Relaxed surfaces of MgIn (P4/mmm)

Miller indices refer to the conventional cell with roughly a = 3.2 Å, c = 4.4 Å. A slab's termination, or an adsorbate's site, needn't be the most stable one. Unless it was free, the lattice is the bulk crystal's, which may come from another functional.

A (110) slab (4 In and 4 Mg atoms), relaxed in RPBE:
8
Lattice="4.4264 0 0 0 4.7056 0 0 0 21.3984" pbc="T T F"
In 2.213 2.353 7.02
Mg 0 0 7.23
In 2.213 0 9.511
Mg 0 2.353 9.511
Mg 0 0 11.887
In 2.213 2.353 11.887
Mg 0 2.353 14.169
In 2.213 0 14.378

A (110) slab with H added as an adsorbate (1 H, 8 In and 8 Mg atoms), relaxed in RPBE with the first 8 atoms held:
17
Lattice="4.4264 4.7056 0 -4.4264 4.7056 0 0 0 21.3984" pbc="T T F"
In -2.213 2.353 5.77
In 2.213 2.353 5.77
Mg 0 0 5.98
Mg 0 4.706 5.98
Mg 0 2.353 8.261
In -2.213 4.706 8.261
In 2.213 4.706 8.261
Mg 0 7.058 8.261
Mg 0.047 4.683 10.648
Mg -0.025 9.358 10.637
In 2.155 2.309 10.717
In -2.142 2.362 10.654
Mg 0.078 7.033 12.999
Mg -0.25 1.938 13.116
In -2.125 4.666 13.088
In 1.948 4.397 13.282
H 0.827 3.011 14.243

A (110) slab with H added as an adsorbate (1 H, 8 In and 8 Mg atoms), relaxed in RPBE with the first 8 atoms held:
17
Lattice="4.4264 4.7056 0 -4.4264 4.7056 0 0 0 21.3984" pbc="T T F"
In -2.213 2.353 5.77
In 2.213 2.353 5.77
Mg 0 0 5.98
Mg 0 4.706 5.98
Mg 0 2.353 8.261
In -2.213 4.706 8.261
In 2.213 4.706 8.261
Mg 0 7.058 8.261
In -2.213 2.353 10.454
In 2.213 2.353 10.575
Mg 0 0 10.839
Mg 0 4.706 10.839
Mg 0.606 2.353 13.233
In -2.213 4 13.181
In 2.213 5.411 13.181
Mg -0.606 7.058 13.233
H 2.213 2.353 14.289

A (110) slab with H added as an adsorbate (1 H, 8 In and 8 Mg atoms), relaxed in RPBE with the first 8 atoms held:
17
Lattice="4.4264 4.7056 0 -4.4264 4.7056 0 0 0 21.3984" pbc="T T F"
In -2.213 2.353 5.77
In 2.213 2.353 5.77
Mg 0 0 5.98
Mg 0 4.706 5.98
Mg 0 2.353 8.261
In -2.213 4.706 8.261
In 2.213 4.706 8.261
Mg 0 7.058 8.261
In -2.18 2.353 10.582
Mg 0.015 0.02 10.696
In 2.207 2.353 10.651
Mg 0.015 4.686 10.696
Mg 0.27 7.058 13.028
Mg -0.463 2.353 13.066
In 2.146 4.345 13.236
In -2.28 5.066 13.236
H 1.094 2.353 14.109

A (110) slab (8 In and 8 Mg atoms), relaxed in RPBE with the first 8 atoms held:
16
Lattice="4.4264 4.7056 0 -4.4264 4.7056 0 0 0 21.3984" pbc="T T F"
In -2.213 2.353 5.77
In 2.213 2.353 5.77
Mg 0 0 5.98
Mg 0 4.706 5.98
Mg 0 2.353 8.261
In -2.213 4.706 8.261
In 2.213 4.706 8.261
Mg 0 7.058 8.261
Mg 0 0 10.634
Mg 0 4.706 10.634
In -2.213 2.353 10.676
In 2.213 2.353 10.667
Mg -0.03 2.353 12.963
Mg 0.03 7.058 12.963
In -2.213 4.729 13.17
In 2.213 4.683 13.17

A (110) slab with CO added as an adsorbate (1 C, 8 In, 8 Mg and 1 O atoms), relaxed in RPBE with the first 8 atoms held:
18
Lattice="4.4264 4.7056 0 -4.4264 4.7056 0 0 0 21.3984" pbc="T T F"
In -2.213 2.353 5.77
In 2.213 2.353 5.77
Mg 0 0 5.98
Mg 0 4.706 5.98
Mg 0 2.353 8.261
In -2.213 4.706 8.261
In 2.213 4.706 8.261
Mg 0 7.058 8.261
Mg 0.003 0.003 10.667
Mg 0.002 4.705 10.666
In -2.205 7.059 10.708
In 2.21 7.059 10.708
Mg 0.007 2.355 12.956
Mg -0.001 7.061 13.026
In -2.206 4.701 13.161
In 2.215 4.712 13.161
C 0.034 2.324 15.21
O 0.042 2.311 16.36

A (110) slab with CO added as an adsorbate (1 C, 8 In, 8 Mg and 1 O atoms), relaxed in RPBE with the first 8 atoms held:
18
Lattice="4.4264 4.7056 0 -4.4264 4.7056 0 0 0 21.3984" pbc="T T F"
In -2.213 2.353 5.77
In 2.213 2.353 5.77
Mg 0 0 5.98
Mg 0 4.706 5.98
Mg 0 2.353 8.261
In -2.213 4.706 8.261
In 2.213 4.706 8.261
Mg 0 7.058 8.261
Mg 0 0 10.652
In -2.214 2.354 10.686
In 2.213 2.354 10.686
Mg 0 4.707 10.652
Mg -0.001 2.347 12.983
Mg 0.001 7.068 12.989
In -2.203 4.709 13.186
In 2.204 4.707 13.186
C 0.124 8.988 17.621
O 0.056 0.641 18.022
